Relaxed structures from a DFT study of the reaction H* + H* → H2(g) (recombinative desorption) at two neighbouring top atoms (Sc-H and Ga-H) on H-covered GaN(0001)

They can include metastable forms and reference structures, such as a clean host or a free molecule. Learned potentials proposed many of the starting structures, and made any amorphous part.

A slab (B3F9Ga47H18N48Sc), relaxed in r2SCAN+rVV10 with the first 45 atoms held:
126
Lattice="11.0051 0 0 -5.5026 9.5307 0 0 0 25" pbc="T T F"
F 3.091 1.156 6
F 8.459 2.099 6
F -0.544 3.099 6
F -2.412 4.332 6
F 2.956 5.276 6
F 4.958 6.276 6
F 3.091 7.509 6
F -2.546 8.453 6
F -0.544 9.453 6
B 3.668 0 6.457
B -1.834 3.177 6.457
B 3.668 6.354 6.457
H 9.171 0 6.987
H 0.917 1.588 6.987
H 6.42 1.588 6.987
H 3.668 3.177 6.987
H 0.917 4.765 6.987
H 6.42 4.765 6.987
H -1.834 6.354 6.987
H -4.585 7.942 6.987
H 0.917 7.942 6.987
N 3.668 0 7.997
N 9.171 0 7.997
N 0.917 1.588 7.997
N 6.42 1.588 7.997
N -1.834 3.177 7.997
N 3.668 3.177 7.997
N 0.917 4.765 7.997
N 6.42 4.765 7.997
N -1.834 6.354 7.997
N 3.668 6.354 7.997
N -4.585 7.942 7.997
N 0.917 7.942 7.997
Ga 1.834 0 8.635
Ga 7.337 0 8.635
Ga -0.917 1.588 8.635
Ga 4.586 1.588 8.635
Ga 1.834 3.177 8.635
Ga 7.337 3.177 8.635
Ga -0.917 4.765 8.635
Ga 4.585 4.765 8.635
Ga -3.668 6.354 8.635
Ga 1.834 6.354 8.635
Ga -0.917 7.942 8.635
Ga 4.585 7.942 8.635
N 1.83 0 10.579
N 7.336 0 10.564
N -0.914 1.585 10.578
N 4.585 1.594 10.582
N 1.837 3.177 10.569
N 7.332 3.177 10.58
N -0.914 4.769 10.578
N 4.586 4.76 10.582
N -3.669 6.353 10.564
N 1.83 6.353 10.579
N -0.915 7.939 10.578
N 4.588 7.946 10.578
Ga 3.668 0 11.224
Ga 9.17 0.001 11.222
Ga 0.919 1.59 11.226
Ga 6.419 1.587 11.226
Ga -1.834 3.177 11.221
Ga 3.667 3.177 11.241
Ga 0.918 4.764 11.226
Ga 6.419 4.767 11.226
Ga -1.836 6.354 11.222
Ga 3.668 6.354 11.224
Ga -4.585 7.941 11.224
Ga 0.918 7.943 11.224
N 9.164 0.001 13.155
N 0.92 1.592 13.162
N 6.423 1.581 13.161
N -1.833 3.177 13.183
N 3.663 3.177 13.188
N 0.92 4.762 13.162
N 6.423 4.773 13.161
N -1.841 6.353 13.155
N 3.668 6.358 13.187
N -4.581 7.937 13.159
N 0.922 7.947 13.159
N -1.834 9.527 13.187
Ga 1.808 -0.001 13.805
Ga 4.603 1.598 13.817
Ga 10.099 1.564 13.801
Ga 7.309 3.177 13.798
Ga -0.906 4.79 13.801
Ga 4.604 4.756 13.816
Ga 1.808 6.354 13.805
Ga -0.901 7.913 13.8
Ga 4.601 7.972 13.801
Ga 1.821 3.177 13.866
Ga -3.666 6.356 13.851
Ga 1.836 9.529 13.852
N 1.812 -0.001 15.762
N 4.633 1.538 15.775
N 10.083 1.564 15.758
N 1.767 3.178 15.773
N 7.31 3.177 15.752
N -0.922 4.79 15.757
N 4.634 4.816 15.773
N -3.655 6.368 15.76
N 1.812 6.354 15.763
N -0.897 7.896 15.757
N 4.605 7.988 15.757
N 1.848 9.516 15.76
Ga 9.167 3.177 16.034
Ga 3.669 6.393 16.047
Ga -1.833 9.491 16.046
Ga 9.149 0.001 16.526
Ga 6.466 1.547 16.519
Ga 0.897 1.595 16.523
Ga 0.896 4.759 16.524
Ga 6.466 4.807 16.519
Ga -1.857 6.353 16.526
Ga -4.573 7.924 16.521
Ga 0.93 7.961 16.521
Sc 3.656 3.179 16.642
H 9.177 0 18.072
H 0.883 1.544 18.068
H 6.459 1.619 18.064
H 6.46 4.735 18.064
H 0.877 4.812 18.068
H -1.83 6.354 18.071
H 0.91 7.947 18.067
H 6.413 7.938 18.066
H 3.565 3.195 18.479
